Computed properties of Sc2SnS4 (P4/mmm)

The formula and the starting structure were drawn at random, so another structure may well be more stable.

We optimised the atoms and lattice with plane-wave r2SCAN in VASP, keeping the symmetry. For comparison we relaxed it with PBEsol (Quantum ESPRESSO) and the machine-learned potential PET-OMat-S.

Computing times, on virtual CPUs of a shared Intel Xeon server
Method | k-points | One run
r2SCAN (VASP) | 7×7×7 | not given
PBEsol (Quantum ESPRESSO) | 7×7×7 | 82 s on 6 CPUs
r2SCAN+rVV10 (VASP) | 7×7×7 | not given
PET-OMat-S | n/a | under 1 s on 1 CPU
One run is the wall time to compute the 7-atom cell from scratch, at fixed geometry with those k-points, plus any analysis of its bands, orbitals and charges, which differs between methods.

The formation energy's elemental references include the S8 molecule. The density of states is a broadened average over interpolated bands, and can be 20% or more from the value at the Fermi level itself.

data_Sc2SnS4
_symmetry_space_group_name_H-M 'P4/mmm'
_symmetry_Int_Tables_number 123
_cell_length_a 5.303
_cell_length_b 5.303
_cell_length_c 5.316
_cell_angle_alpha 90
_cell_angle_beta 90
_cell_angle_gamma 90
loop_
_atom_site_label
_atom_site_fract_x
_atom_site_fract_y
_atom_site_fract_z
S1 0 0 0
S2 0 0.5 0.5
S3 0.5 0.5 0
Sc1 0 0.5 0
Sn1 0.5 0.5 0.5

At 0 K, PBEsol in the program VASP finds no imaginary vibration at the zone centre.

Property | r2SCAN | PBEsol | PET-OMat-S
Formation energy (eV/atom) | −1.431 | −1.316 | −1.243
Bulk modulus (GPa) | n/a | n/a | 72
Density of states within 0.4 eV of E_F (states/eV per atom) | 0.28 | 0.32 | n/a
Shear modulus (GPa) | n/a | n/a | 43